Relaxed surfaces of Th5PSe4 (C2/m)

Miller indices refer to the conventional cell with roughly a = 13.9 Å, b = 4.2 Å, c = 10.2 Å, beta = 119.5°. A slab's termination, or an adsorbate's site, needn't be the most stable one. Unless it was free, the lattice is the bulk crystal's, which may come from another functional.

A (31-2) slab (4 P, 16 Se and 20 Th atoms), relaxed in r2SCAN:
40
Lattice="9.3718 0 0 0.0027 9.3799 0 0 0 24.7073" pbc="T T F"
Se 5.624 1.825 7.547
Se 1.887 3.712 7.543
Se 3.812 7.456 7.503
Se 7.542 5.551 7.646
P 0.027 9.312 7.7
Th 2.742 0.838 8.13
Th 0.969 6.622 8.13
Th 6.679 8.415 8.113
Th 8.489 2.65 8.152
Th 4.695 4.643 8.169
Th 3.78 7.427 10.628
Th 0.01 0.016 10.697
Th 5.722 1.83 10.671
Th 1.828 3.661 10.667
Th 7.526 5.471 10.828
P 8.462 2.744 10.968
Se 0.954 6.512 11.037
Se 6.592 8.359 11.007
Se 2.87 0.874 11.061
Se 4.674 4.604 11.061
Se 1.935 3.679 13.646
Se 3.738 7.409 13.647
Se 5.655 1.771 13.67
P 7.518 5.539 13.739
Se 0.019 9.304 13.701
Th 8.454 2.812 13.879
Th 4.78 4.622 14.04
Th 0.887 6.453 14.036
Th 6.598 8.267 14.01
Th 2.828 0.856 14.08
Th 1.914 3.64 16.539
Th 5.64 1.662 16.577
Th 7.492 5.633 16.555
Th 3.866 7.445 16.577
Th 9.304 9.248 16.594
P 6.584 8.351 17.007
Se 8.438 2.732 17.061
Se 2.797 0.827 17.205
Se 4.721 4.571 17.164
Se 0.984 6.458 17.16

A (101) slab (4 P, 16 Se and 20 Th atoms), relaxed in r2SCAN:
40
Lattice="4.155 0 0 0 21.1645 0 0 0 24.7142" pbc="T T F"
Se 2.077 6.286 7.541
Se 2.077 18.961 7.512
Se 2.077 2.046 7.637
Se 2.077 10.563 7.567
P 2.077 14.759 7.716
Th 0 12.79 8.127
Th 0 16.746 8.081
Th 0 4.168 8.191
Th 0 8.418 8.161
Th 0 21.072 8.174
Th 2.077 19.038 10.637
Th 2.077 6.441 10.678
Th 2.077 10.442 10.682
Th 2.077 14.776 10.692
Th 2.077 2.117 10.828
P 0 8.444 10.968
Se 0 16.918 10.994
Se 0 4.265 11.07
Se 0 12.632 11.054
Se 0 21.149 11.062
Se 2.077 6.302 13.644
P 2.077 2.123 13.746
Se 2.077 10.582 13.652
Se 2.077 14.813 13.72
Se 2.077 19.099 13.66
Th 0 8.45 13.886
Th 0 0.125 14.032
Th 0 4.125 14.036
Th 0 16.955 14.022
Th 0 12.693 14.077
Th 2.077 6.398 16.523
Th 2.077 10.659 16.54
Th 2.077 2.149 16.553
Th 2.077 14.985 16.634
Th 2.077 18.941 16.587
P 0 16.972 16.998
Se 0 0.004 17.147
Se 0 8.52 17.077
Se 0 4.281 17.174
Se 0 12.771 17.202

A (201) slab (3 P, 12 Se and 15 Th atoms), relaxed in r2SCAN with the first 10 atoms held:
30
Lattice="4.155 0 0 2.0775 15.1057 0 0 0 27.5916" pbc="T T F"
Th 4.155 5.759 11.963
P 2.077 3.811 12.318
Th 4.155 1.863 12.672
Se 4.155 14.812 13.159
Th 2.077 12.714 13.662
Se 4.155 10.605 13.928
Th 2.077 8.54 14.394
Se 4.155 6.475 14.86
Th 2.077 4.366 15.126
Se 4.155 2.268 15.629
P 4.155 9.33 7.962
Th 2.077 11.264 8.101
Th 2.077 7.537 8.726
Se 4.155 5.298 8.825
Se 4.155 1.187 9.54
Th 2.077 3.296 9.643
Th 4.155 14.264 10.206
Se 2.077 12.212 10.798
Th 4.155 10.043 10.923
Se 2.077 7.943 11.553
Th 2.077 0.155 16.179
P 2.077 13.252 16.439
Th 4.155 11.301 16.895
Se 2.077 9.161 17.489
Th 4.155 7.046 17.584
Th 4.155 2.977 18.349
Se 2.077 5.086 18.372
Th 2.077 13.941 19.096
Se 2.077 1.018 19.242
Se 4.155 12.018 19.779

A (001) slab (2 P, 8 Se and 10 Th atoms), relaxed in r2SCAN with the first 10 atoms held:
20
Lattice="4.155 0 0 -2.0775 7.01 0 0 0 32.6703" pbc="T T F"
P 0 0 12.285
Th 2.077 1.779 13.153
Se 0 3.806 14.038
Th 2.077 5.793 14.876
Se 2.077 0.64 15.911
Th 0 2.58 16.759
Se 2.077 4.519 17.607
Th 0 6.376 18.642
Se 0 1.354 19.48
Th 2.077 3.38 20.366
Th 2.077 4.51 8.206
Se 0 6.575 8.349
Th 0 1.215 9.662
Se 2.077 3.119 10.64
Th 0 5.234 11.283
P 0 5.182 21.182
Th 2.077 6.908 22.113
Se 2.077 1.882 23.111
Th 0 3.964 23.639
Se 2.077 5.621 24.791
